Relaxed structures from a DFT study of these cases:
- a 2-atom Al cluster on α-cristobalite SiO2(101) with 4.9 F per nm²
- a single Al adatom on α-cristobalite SiO2(101) with 4.9 F per nm²
- a 3-atom Al cluster on α-cristobalite SiO2(101) with 4.9 F per nm²
- a 4-atom Al cluster on α-cristobalite SiO2(101) with 4.9 F per nm²
- a 5-atom Al cluster on α-cristobalite SiO2(101) with 4.9 F per nm²
- a 6-atom Al cluster on α-cristobalite SiO2(101) with 4.9 F per nm²

They can include metastable forms and reference structures, such as a clean host or a free molecule. Learned potentials proposed many of the starting structures, and made any amorphous part.

A slab (Al6F8H8O56Si32), relaxed in PBEsol with the first 40 atoms held:
110
Lattice="12.8567 0 0 -2.0524 12.6918 0 0 0 26.7" pbc="T T F"
H 7.08 2.814 2
H 3.353 5.987 2
H -0.375 9.16 2
H 8.755 12.333 2
H 1.73 0.184 2.474
H 10.859 3.357 2.474
H 7.132 6.53 2.474
H 3.405 9.703 2.474
O 5.86 1.102 3.332
O 2.133 4.275 3.332
O 11.262 7.448 3.332
O 7.535 10.621 3.332
Si 6.589 2.542 3.355
Si 2.862 5.715 3.355
Si -0.866 8.888 3.355
Si 8.264 12.061 3.355
Si 2.254 0.294 3.843
O 9.267 0.518 3.774
Si 11.383 3.467 3.843
O 5.539 3.691 3.774
Si 7.656 6.64 3.843
O 1.812 6.864 3.774
Si 3.929 9.813 3.843
O 10.941 10.037 3.774
O 0 2.816 3.898
O 9.129 5.989 3.898
O 5.402 9.162 3.898
O 1.675 12.335 3.898
Si 5.232 0.017 4.345
O 2.383 1.84 4.29
Si 1.505 3.19 4.345
O 11.512 5.013 4.29
Si 10.634 6.363 4.345
O 7.785 8.186 4.29
Si 6.907 9.536 4.345
O 4.058 11.359 4.29
O 7.806 2.578 4.414
O 4.078 5.75 4.414
O 0.351 8.923 4.414
O 9.48 12.096 4.414
Si 9.106 1.718 4.858
O 10.414 2.675 4.883
Si 5.379 4.891 4.858
O 6.686 5.848 4.882
Si 1.652 8.064 4.86
O 2.96 9.021 4.882
Si 10.781 11.237 4.859
O -0.768 12.195 4.882
O 5.269 0.652 5.841
O 1.537 3.807 5.847
O 10.66 6.985 5.847
O 6.936 10.158 5.847
O 8.899 1.13 6.354
O 5.171 4.303 6.353
O 1.45 7.48 6.359
O 10.58 10.649 6.355
Si 4.701 0.371 7.332
Si 0.979 3.551 7.347
Si 10.11 6.72 7.348
Si 6.381 9.889 7.345
O 1.899 11.625 7.304
O 0.21 2.125 7.369
O 9.358 5.285 7.364
O 5.637 8.45 7.357
O 3.651 1.532 7.744
O -0.055 4.734 7.736
O 5.33 11.053 7.75
O 9.062 7.887 7.754
O 10.97 0.602 7.936
Si 9.503 1.284 7.855
O 7.25 3.776 7.924
Si 5.78 4.452 7.853
O 3.524 6.959 7.941
Si 2.057 7.641 7.86
O -0.201 10.134 7.941
Si -1.67 10.81 7.856
O 9.665 2.837 8.288
O 5.936 6.004 8.29
O 2.219 9.197 8.282
Si 1.312 10.531 8.343
O -1.516 12.366 8.28
O 5.902 0.408 8.419
Si 12.476 1 8.368
O 2.191 3.594 8.421
Si 8.755 4.168 8.364
O 11.321 6.775 8.421
Si 5.034 7.341 8.367
O 7.592 9.945 8.421
Si 3.494 2.728 8.829
Si -0.227 5.918 8.831
Si 8.901 9.09 8.828
Si 5.163 12.251 8.829
O 8.512 0.519 8.877
O 4.8 3.676 8.876
O 1.071 6.878 8.89
O 10.199 10.043 8.881
F 12.507 1.549 9.848
F 8.778 4.726 9.841
F 5.082 7.906 9.842
F 1.382 11.146 9.798
F 3.286 2.133 10.271
F -0.434 5.299 10.264
F 8.679 8.488 10.274
F 4.958 11.656 10.274
Al 1.349 7.897 12.401
Al 10.926 11.022 12.607
Al -1.004 8.302 13.083
Al 9.387 9.089 13.231
Al 2.901 9.733 13.222
Al 0.454 10.572 13.159

A slab (Al6F8H8O56Si32), relaxed in rev-vdW-DF2 with the first 40 atoms held:
110
Lattice="12.8567 0 0 -2.0524 12.6918 0 0 0 26.7" pbc="T T F"
H 7.08 2.814 2
H 3.353 5.987 2
H -0.375 9.16 2
H 8.755 12.333 2
H 1.73 0.184 2.474
H 10.859 3.357 2.474
H 7.132 6.53 2.474
H 3.405 9.703 2.474
O 5.86 1.102 3.332
O 2.133 4.275 3.332
O 11.262 7.448 3.332
O 7.535 10.621 3.332
Si 6.589 2.542 3.355
Si 2.862 5.715 3.355
Si -0.866 8.888 3.355
Si 8.264 12.061 3.355
Si 2.254 0.294 3.843
O 9.267 0.518 3.774
Si 11.383 3.467 3.843
O 5.539 3.691 3.774
Si 7.656 6.64 3.843
O 1.812 6.864 3.774
Si 3.929 9.813 3.843
O 10.941 10.037 3.774
O 0 2.816 3.898
O 9.129 5.989 3.898
O 5.402 9.162 3.898
O 1.675 12.335 3.898
Si 5.232 0.017 4.345
O 2.383 1.84 4.29
Si 1.505 3.19 4.345
O 11.512 5.013 4.29
Si 10.634 6.363 4.345
O 7.785 8.186 4.29
Si 6.907 9.536 4.345
O 4.058 11.359 4.29
O 7.806 2.578 4.414
O 4.078 5.75 4.414
O 0.351 8.923 4.414
O 9.48 12.096 4.414
Si 9.105 1.715 4.865
O 10.415 2.674 4.893
Si 5.377 4.887 4.865
O 6.688 5.847 4.893
Si 1.65 8.06 4.866
O 2.962 9.019 4.892
Si 10.78 11.234 4.865
O -0.767 12.194 4.893
O 5.271 0.667 5.839
O 1.537 3.816 5.848
O 10.665 6.994 5.847
O 6.932 10.167 5.847
O 8.889 1.113 6.358
O 5.16 4.287 6.358
O 1.441 7.461 6.361
O 10.569 10.633 6.359
Si 4.679 0.367 7.321
O 0.201 2.104 7.338
Si 0.956 3.546 7.34
O 9.346 5.266 7.327
Si 10.086 6.714 7.338
O 5.623 8.432 7.327
Si 6.355 9.885 7.338
O 1.89 11.608 7.257
O 3.612 1.519 7.735
O -0.096 4.722 7.725
O 9.02 7.876 7.727
O 5.288 11.04 7.742
O 10.966 0.572 7.939
Si 9.496 1.259 7.863
O 7.245 3.746 7.926
Si 5.772 4.428 7.861
O 3.517 6.927 7.947
Si 2.049 7.617 7.866
O -0.203 10.103 7.936
Si -1.676 10.783 7.863
O 9.67 2.819 8.285
Si 8.756 4.153 8.348
O 5.941 5.987 8.29
O 2.226 9.181 8.274
Si 1.316 10.519 8.316
O -1.511 12.345 8.282
O 5.87 0.4 8.427
Si 12.478 0.983 8.355
O 2.159 3.586 8.432
O 11.285 6.768 8.432
Si 5.033 7.325 8.357
O 7.563 9.941 8.425
Si 3.463 2.711 8.834
Si -0.261 5.902 8.833
Si 8.869 9.069 8.821
Si 5.132 12.236 8.833
O 8.491 0.497 8.88
O 4.78 3.653 8.88
O 1.048 6.856 8.89
O 10.182 10.011 8.88
F 12.518 1.563 9.83
F 8.79 4.742 9.82
F 5.092 7.921 9.827
F 1.403 11.182 9.756
F 3.254 2.097 10.274
F -0.468 5.259 10.261
F 8.643 8.44 10.26
F 4.925 11.628 10.279
Al 1.413 7.989 12.231
Al 10.94 11.197 12.429
Al -0.961 8.422 12.876
Al 2.974 9.895 12.95
Al 0.49 10.729 12.937
Al 9.415 9.239 13.134

A slab (Al6F8H8O56Si32), relaxed in PBEsol with the first 40 atoms held:
110
Lattice="12.8567 0 0 -2.0524 12.6918 0 0 0 26.7" pbc="T T F"
H 7.08 2.814 2
H 3.353 5.987 2
H -0.375 9.16 2
H 8.755 12.333 2
H 1.73 0.184 2.474
H 10.859 3.357 2.474
H 7.132 6.53 2.474
H 3.405 9.703 2.474
O 5.86 1.102 3.332
O 2.133 4.275 3.332
O 11.262 7.448 3.332
O 7.535 10.621 3.332
Si 6.589 2.542 3.355
Si 2.862 5.715 3.355
Si -0.866 8.888 3.355
Si 8.264 12.061 3.355
Si 2.254 0.294 3.843
O 9.267 0.518 3.774
Si 11.383 3.467 3.843
O 5.539 3.691 3.774
Si 7.656 6.64 3.843
O 1.812 6.864 3.774
Si 3.929 9.813 3.843
O 10.941 10.037 3.774
O 0 2.816 3.898
O 9.129 5.989 3.898
O 5.402 9.162 3.898
O 1.675 12.335 3.898
Si 5.232 0.017 4.345
O 2.383 1.84 4.29
Si 1.505 3.19 4.345
O 11.512 5.013 4.29
Si 10.634 6.363 4.345
O 7.785 8.186 4.29
Si 6.907 9.536 4.345
O 4.058 11.359 4.29
O 7.806 2.578 4.414
O 4.078 5.75 4.414
O 0.351 8.923 4.414
O 9.48 12.096 4.414
Si 9.107 1.718 4.858
O 10.414 2.675 4.883
Si 5.379 4.891 4.858
O 6.687 5.848 4.882
Si 1.652 8.064 4.858
O 2.959 9.021 4.882
Si 10.781 11.237 4.858
O -0.768 12.194 4.882
O 5.262 0.638 5.847
O 1.535 3.813 5.846
O 10.663 6.984 5.847
O 6.937 10.159 5.845
O 8.9 1.133 6.355
O 5.177 4.304 6.355
O 1.45 7.476 6.355
O 10.578 10.651 6.355
Si 4.716 0.376 7.35
Si 0.987 3.549 7.347
Si 10.115 6.72 7.348
Si 6.383 9.894 7.345
O 0.242 2.111 7.364
O 9.368 5.281 7.366
O 5.636 8.456 7.355
O 1.909 11.634 7.367
O 5.332 11.056 7.75
O 3.669 1.545 7.751
O -0.063 4.714 7.751
O 9.064 7.883 7.753
O 10.989 0.606 7.913
Si 9.516 1.277 7.852
O 7.257 3.78 7.928
Si 5.788 4.461 7.853
O 3.531 6.951 7.926
Si 2.062 7.631 7.853
O -0.197 10.124 7.923
Si -1.666 10.802 7.853
O 9.674 2.833 8.287
O 5.95 6.015 8.281
O 2.221 9.185 8.282
O -1.507 12.356 8.288
O 5.931 0.429 8.419
Si 12.491 0.994 8.361
O 2.201 3.605 8.417
Si 8.764 4.162 8.361
O 11.329 6.775 8.418
Si 5.037 7.343 8.361
O 7.598 9.945 8.416
Si 1.308 10.514 8.364
Si 3.504 2.742 8.832
Si -0.223 5.912 8.83
Si 8.903 9.084 8.83
Si 5.179 12.253 8.835
O 8.544 0.496 8.876
O 4.806 3.696 8.882
O 1.08 6.862 8.88
O 10.208 10.032 8.879
F 12.509 1.552 9.839
F 8.8 4.733 9.841
F 5.069 7.903 9.837
F 1.333 11.066 9.843
F 3.291 2.15 10.275
F -0.438 5.318 10.273
F 8.691 8.492 10.274
F 4.962 11.647 10.272
Al 6.75 2.949 11.971
Al 9.65 2.757 12.49
Al 7.873 1.173 13.434
Al 8.117 5.052 13.456
Al 6.358 3.471 14.436
Al 9.214 3.28 14.948

A slab (Al6F8H8O56Si32), relaxed in rev-vdW-DF2 with the first 40 atoms held:
110
Lattice="12.8567 0 0 -2.0524 12.6918 0 0 0 26.7" pbc="T T F"
H 7.08 2.814 2
H 3.353 5.987 2
H -0.375 9.16 2
H 8.755 12.333 2
H 1.73 0.184 2.474
H 10.859 3.357 2.474
H 7.132 6.53 2.474
H 3.405 9.703 2.474
O 5.86 1.102 3.332
O 2.133 4.275 3.332
O 11.262 7.448 3.332
O 7.535 10.621 3.332
Si 6.589 2.542 3.355
Si 2.862 5.715 3.355
Si -0.866 8.888 3.355
Si 8.264 12.061 3.355
Si 2.254 0.294 3.843
O 9.267 0.518 3.774
Si 11.383 3.467 3.843
O 5.539 3.691 3.774
Si 7.656 6.64 3.843
O 1.812 6.864 3.774
Si 3.929 9.813 3.843
O 10.941 10.037 3.774
O 0 2.816 3.898
O 9.129 5.989 3.898
O 5.402 9.162 3.898
O 1.675 12.335 3.898
Si 5.232 0.017 4.345
O 2.383 1.84 4.29
Si 1.505 3.19 4.345
O 11.512 5.013 4.29
Si 10.634 6.363 4.345
O 7.785 8.186 4.29
Si 6.907 9.536 4.345
O 4.058 11.359 4.29
O 7.806 2.578 4.414
O 4.078 5.75 4.414
O 0.351 8.923 4.414
O 9.48 12.096 4.414
Si 9.105 1.715 4.864
O 10.416 2.674 4.892
Si 5.377 4.888 4.864
O 6.688 5.847 4.892
Si 1.65 8.061 4.865
O 2.961 9.02 4.892
Si 10.779 11.234 4.865
O -0.767 12.193 4.892
O 5.262 0.649 5.847
O 1.535 3.824 5.846
O 10.67 7.006 5.842
O 6.937 10.167 5.846
O 8.891 1.113 6.356
O 5.162 4.287 6.356
O 1.44 7.457 6.357
O 10.566 10.632 6.357
Si 4.695 0.37 7.343
O 0.233 2.091 7.33
Si 0.966 3.542 7.339
O 9.358 5.263 7.295
Si 10.093 6.715 7.331
O 5.622 8.439 7.328
Si 6.362 9.888 7.339
O 1.9 11.614 7.334
O 3.631 1.53 7.745
O -0.102 4.697 7.743
O 9.026 7.868 7.741
O 5.297 11.045 7.739
O 10.985 0.577 7.919
Si 9.511 1.254 7.857
O 7.253 3.752 7.915
Si 5.781 4.437 7.855
O 3.524 6.918 7.931
Si 2.054 7.604 7.86
O -0.201 10.091 7.923
Si -1.673 10.775 7.859
Si 12.495 0.977 8.348
O 9.679 2.82 8.274
Si 8.769 4.154 8.317
O 5.956 5.996 8.278
Si 5.036 7.326 8.35
O 2.224 9.164 8.28
Si 1.309 10.497 8.349
O -1.502 12.335 8.285
O 5.901 0.422 8.428
O 2.172 3.597 8.425
O 11.293 6.759 8.425
O 7.569 9.935 8.426
Si 3.476 2.726 8.835
Si -0.256 5.894 8.834
Si 8.874 9.065 8.832
Si 5.152 12.239 8.838
O 8.527 0.476 8.876
O 4.789 3.672 8.88
O 1.056 6.839 8.881
O 10.19 10.006 8.88
F 12.528 1.563 9.821
F 8.823 4.777 9.782
F 5.077 7.908 9.823
F 1.341 11.076 9.824
F 3.264 2.123 10.279
F -0.472 5.286 10.276
F 8.662 8.454 10.274
F 4.938 11.614 10.273
Al 6.829 2.862 11.746
Al 9.793 2.68 12.251
Al 7.995 1.092 13.218
Al 8.228 5.029 13.183
Al 6.463 3.443 14.221
Al 9.348 3.266 14.718
